Relaxed structures from a DFT study of AlClF2 adsorbed on Al/Ni-terminated NiAl(110)

They can include metastable forms and reference structures, such as a clean host or a free molecule. Learned potentials proposed many of the starting structures, and made any amorphous part.

A slab (Al33ClF2Ni32), relaxed in rev-vdW-DF2 with the first 32 atoms held:
68
Lattice="9.9787 0 0 -3.3262 9.408 0 0 0 22.5" pbc="T T F"
Ni 0 0 6
Al 2.495 0 6
Ni 4.989 0 6
Al 7.484 0 6
Al -0.832 2.352 6
Ni 1.663 2.352 6
Al 4.158 2.352 6
Ni 6.652 2.352 6
Ni -1.663 4.704 6
Al 0.832 4.704 6
Ni 3.326 4.704 6
Al 5.821 4.704 6
Al -2.495 7.056 6
Ni 0 7.056 6
Al 2.495 7.056 6
Ni 4.989 7.056 6
Al 0.832 1.176 8.037
Ni 3.326 1.176 8.037
Al 5.821 1.176 8.037
Ni 8.316 1.176 8.037
Ni 0 3.528 8.037
Al 2.495 3.528 8.037
Ni 4.989 3.528 8.037
Al 7.484 3.528 8.037
Al -0.832 5.88 8.037
Ni 1.663 5.88 8.037
Al 4.158 5.88 8.037
Ni 6.653 5.88 8.037
Ni -1.663 8.232 8.037
Al 0.832 8.232 8.037
Ni 3.326 8.232 8.037
Al 5.821 8.232 8.037
Ni 9.975 0.002 10.022
Al 4.149 2.336 10.044
Ni 1.656 2.35 10.026
Al 0.834 4.707 10.043
Ni 3.339 4.695 10.033
Al 5.833 4.718 10.044
Al -2.49 7.066 10.044
Ni 0.004 7.053 10.025
Al 2.492 7.053 10.043
Ni 4.989 7.064 10.026
Al -0.84 9.4 10.044
Ni 4.989 0.009 10.06
Al 7.477 0.002 10.05
Ni 6.64 2.361 10.113
Al 9.143 2.358 10.05
Ni 8.306 4.701 10.06
Ni 8.313 1.178 11.942
Ni 4.943 3.561 11.941
Ni 3.286 1.153 11.952
Ni 0.016 3.542 11.96
Ni 1.663 5.88 11.964
Ni 6.661 5.926 11.952
Ni -1.674 8.24 11.976
Ni 3.318 8.212 11.96
Al 0.812 1.183 12.168
Al 2.494 3.528 12.163
Al -0.823 5.898 12.159
Al 4.158 5.88 12.163
Al 0.817 8.218 12.159
Al 5.808 8.248 12.168
Al 5.808 1.13 12.299
Al 7.523 3.556 12.298
F 5.66 1.442 14.187
Al 5.405 3.235 14.206
F 7.179 3.592 14.188
Cl 4.473 3.891 15.971

A slab (Al33ClF2Ni32), relaxed in rev-vdW-DF2 with the first 32 atoms held:
68
Lattice="9.9787 0 0 -3.3262 9.408 0 0 0 22.5" pbc="T T F"
Ni 0 0 6
Al 2.495 0 6
Ni 4.989 0 6
Al 7.484 0 6
Al -0.832 2.352 6
Ni 1.663 2.352 6
Al 4.158 2.352 6
Ni 6.652 2.352 6
Ni -1.663 4.704 6
Al 0.832 4.704 6
Ni 3.326 4.704 6
Al 5.821 4.704 6
Al -2.495 7.056 6
Ni 0 7.056 6
Al 2.495 7.056 6
Ni 4.989 7.056 6
Al 0.832 1.176 8.037
Ni 3.326 1.176 8.037
Al 5.821 1.176 8.037
Ni 8.316 1.176 8.037
Ni 0 3.528 8.037
Al 2.495 3.528 8.037
Ni 4.989 3.528 8.037
Al 7.484 3.528 8.037
Al -0.832 5.88 8.037
Ni 1.663 5.88 8.037
Al 4.158 5.88 8.037
Ni 6.653 5.88 8.037
Ni -1.663 8.232 8.037
Al 0.832 8.232 8.037
Ni 3.326 8.232 8.037
Al 5.821 8.232 8.037
Al -0.817 2.373 10.027
Ni 1.676 2.351 10.028
Ni -1.669 4.716 10.028
Ni 3.325 4.691 10.032
Al 2.473 7.026 10.015
Ni -0.012 7.051 10.032
Al 2.498 0.001 10.053
Ni 5.01 -0.001 10.053
Al 7.492 0.011 10.062
Al 4.167 2.346 10.053
Ni 6.65 2.345 10.06
Al 0.827 4.698 10.051
Al 5.821 4.707 10.053
Ni 4.982 7.075 10.053
Al 7.475 7.063 10.053
Ni 6.646 9.403 10.06
Ni 8.362 1.242 11.917
Ni 3.291 8.183 11.914
Ni 3.35 1.181 11.969
Ni 0.003 3.534 11.976
Ni 4.991 3.516 11.974
Ni 1.645 5.856 11.967
Ni 6.649 5.905 11.969
Ni -1.676 8.23 11.974
Al 4.159 5.873 12.137
Al 0.824 8.231 12.137
Al 0.858 1.188 12.156
Al 2.5 3.522 12.177
Al 7.486 3.558 12.156
Al -0.84 5.883 12.177
Al 5.838 1.181 12.359
Al 5.82 8.251 12.359
F 6.273 0.859 14.244
Al 3.567 8.573 14.192
F 5.371 8.553 14.244
Cl 2.841 7.545 15.883

A slab (Al33ClF2Ni32), relaxed in rev-vdW-DF2 with the first 32 atoms held:
68
Lattice="9.9787 0 0 -3.3262 9.408 0 0 0 22.5" pbc="T T F"
Ni 0 0 6
Al 2.495 0 6
Ni 4.989 0 6
Al 7.484 0 6
Al -0.832 2.352 6
Ni 1.663 2.352 6
Al 4.158 2.352 6
Ni 6.652 2.352 6
Ni -1.663 4.704 6
Al 0.832 4.704 6
Ni 3.326 4.704 6
Al 5.821 4.704 6
Al -2.495 7.056 6
Ni 0 7.056 6
Al 2.495 7.056 6
Ni 4.989 7.056 6
Al 0.832 1.176 8.037
Ni 3.326 1.176 8.037
Al 5.821 1.176 8.037
Ni 8.316 1.176 8.037
Ni 0 3.528 8.037
Al 2.495 3.528 8.037
Ni 4.989 3.528 8.037
Al 7.484 3.528 8.037
Al -0.832 5.88 8.037
Ni 1.663 5.88 8.037
Al 4.158 5.88 8.037
Ni 6.653 5.88 8.037
Ni -1.663 8.232 8.037
Al 0.832 8.232 8.037
Ni 3.326 8.232 8.037
Al 5.821 8.232 8.037
Ni 9.966 0.012 10.036
Al -0.823 2.365 10.045
Ni 1.669 2.353 10.025
Al 0.84 4.711 10.043
Ni 3.33 4.7 10.023
Al 2.492 7.046 10.044
Ni 4.992 7.046 10.025
Al -2.492 7.06 10.041
Ni -0.004 7.057 10.02
Al -0.833 9.405 10.042
Al 4.148 9.393 10.047
Ni 5 0.004 10.065
Al 4.163 2.347 10.05
Ni 6.669 2.346 10.102
Al 5.826 4.701 10.052
Ni 8.314 4.69 10.066
Ni 0.04 3.549 11.948
Ni 4.994 3.518 11.949
Ni 3.316 1.16 11.958
Ni 8.35 1.153 11.955
Ni 1.676 5.872 11.975
Ni 6.661 5.904 11.957
Ni -1.662 8.234 11.962
Ni 3.315 8.185 11.955
Al 0.833 1.175 12.164
Al 2.512 3.52 12.166
Al -0.815 5.896 12.154
Al 4.171 5.862 12.168
Al 0.821 8.21 12.151
Al 5.821 8.234 12.157
Al 5.811 1.153 12.281
Al 7.487 3.578 12.3
Al 8.103 1.567 14.243
F 7.727 3.34 14.179
Cl 5.99 0.932 14.752
F 9.136 1.222 15.497

A slab (Al33ClF2Ni32), relaxed in rev-vdW-DF2 with the first 32 atoms held:
68
Lattice="9.9787 0 0 -3.3262 9.408 0 0 0 22.5" pbc="T T F"
Ni 0 0 6
Al 2.495 0 6
Ni 4.989 0 6
Al 7.484 0 6
Al -0.832 2.352 6
Ni 1.663 2.352 6
Al 4.158 2.352 6
Ni 6.652 2.352 6
Ni -1.663 4.704 6
Al 0.832 4.704 6
Ni 3.326 4.704 6
Al 5.821 4.704 6
Al -2.495 7.056 6
Ni 0 7.056 6
Al 2.495 7.056 6
Ni 4.989 7.056 6
Al 0.832 1.176 8.037
Ni 3.326 1.176 8.037
Al 5.821 1.176 8.037
Ni 8.316 1.176 8.037
Ni 0 3.528 8.037
Al 2.495 3.528 8.037
Ni 4.989 3.528 8.037
Al 7.484 3.528 8.037
Al -0.832 5.88 8.037
Ni 1.663 5.88 8.037
Al 4.158 5.88 8.037
Ni 6.653 5.88 8.037
Ni -1.663 8.232 8.037
Al 0.832 8.232 8.037
Ni 3.326 8.232 8.037
Al 5.821 8.232 8.037
Al 7.481 0.001 10.046
Al 4.174 2.373 10.025
Ni 6.658 2.359 10.03
Ni -1.658 4.699 10.026
Al 0.832 4.701 10.047
Ni 3.328 4.71 10.031
Al 7.475 7.044 10.037
Ni 4.981 7.057 10.024
Ni 0.006 0.009 10.06
Ni 1.671 2.333 10.055
Al -0.826 2.35 10.053
Al 5.825 4.71 10.052
Ni 0.007 7.064 10.061
Al 2.49 7.058 10.055
Al -0.838 9.396 10.056
Ni 1.64 9.403 10.058
Ni 3.336 1.208 11.935
Ni -1.696 8.195 11.935
Ni 8.32 1.176 11.965
Ni 0.004 3.517 11.965
Ni 5.002 3.55 11.968
Ni 1.661 5.879 11.969
Ni 6.651 5.88 11.975
Ni 3.317 8.233 11.96
Al 5.824 1.181 12.131
Al 2.496 3.533 12.144
Al 7.491 3.527 12.171
Al -0.837 5.859 12.158
Al 4.153 5.888 12.171
Al 5.8 8.22 12.151
Al 0.837 1.173 12.32
Al 0.833 8.212 12.352
Al 3.268 0.82 14.237
F 0.53 8.513 14.229
Cl 1.098 0.846 14.818
F 4.126 1.612 15.422

A slab (Al33ClF2Ni32), relaxed in rev-vdW-DF2 with the first 32 atoms held:
68
Lattice="9.9787 0 0 -3.3262 9.408 0 0 0 22.5" pbc="T T F"
Ni 0 0 6
Al 2.495 0 6
Ni 4.989 0 6
Al 7.484 0 6
Al -0.832 2.352 6
Ni 1.663 2.352 6
Al 4.158 2.352 6
Ni 6.652 2.352 6
Ni -1.663 4.704 6
Al 0.832 4.704 6
Ni 3.326 4.704 6
Al 5.821 4.704 6
Al -2.495 7.056 6
Ni 0 7.056 6
Al 2.495 7.056 6
Ni 4.989 7.056 6
Al 0.832 1.176 8.037
Ni 3.326 1.176 8.037
Al 5.821 1.176 8.037
Ni 8.316 1.176 8.037
Ni 0 3.528 8.037
Al 2.495 3.528 8.037
Ni 4.989 3.528 8.037
Al 7.484 3.528 8.037
Al -0.832 5.88 8.037
Ni 1.663 5.88 8.037
Al 4.158 5.88 8.037
Ni 6.653 5.88 8.037
Ni -1.663 8.232 8.037
Al 0.832 8.232 8.037
Ni 3.326 8.232 8.037
Al 5.821 8.232 8.037
Al 2.504 0.012 10.037
Ni 6.651 2.345 10.031
Al -0.831 2.354 10.047
Ni 1.659 2.357 10.027
Ni 3.321 4.697 10.03
Al 5.805 4.683 10.025
Al 2.499 7.055 10.046
Ni 1.672 9.407 10.024
Al 4.155 2.346 10.052
Al 0.827 4.705 10.053
Ni 8.308 4.721 10.054
Ni -0.005 7.047 10.06
Al -2.488 7.067 10.058
Ni 5.013 7.061 10.06
Al 4.163 9.406 10.054
Ni 6.647 9.399 10.061
Ni 6.643 5.845 11.937
Ni -1.628 8.27 11.935
Ni 3.329 1.176 11.975
Ni 8.319 1.177 11.969
Ni -0.002 3.537 11.964
Ni 4.978 3.506 11.969
Ni 1.661 5.879 11.965
Ni 3.337 8.231 11.96
Al 7.485 3.522 12.143
Al 4.156 5.875 12.132
Al 0.838 1.196 12.158
Al 5.827 1.168 12.173
Al 2.49 3.528 12.172
Al 0.854 8.243 12.152
Al -0.835 5.882 12.315
Al 5.821 8.254 12.354
Al 6.717 6.236 14.238
F 6.132 7.952 14.228
Cl -1.086 6.202 14.807
F 5.865 5.457 15.436
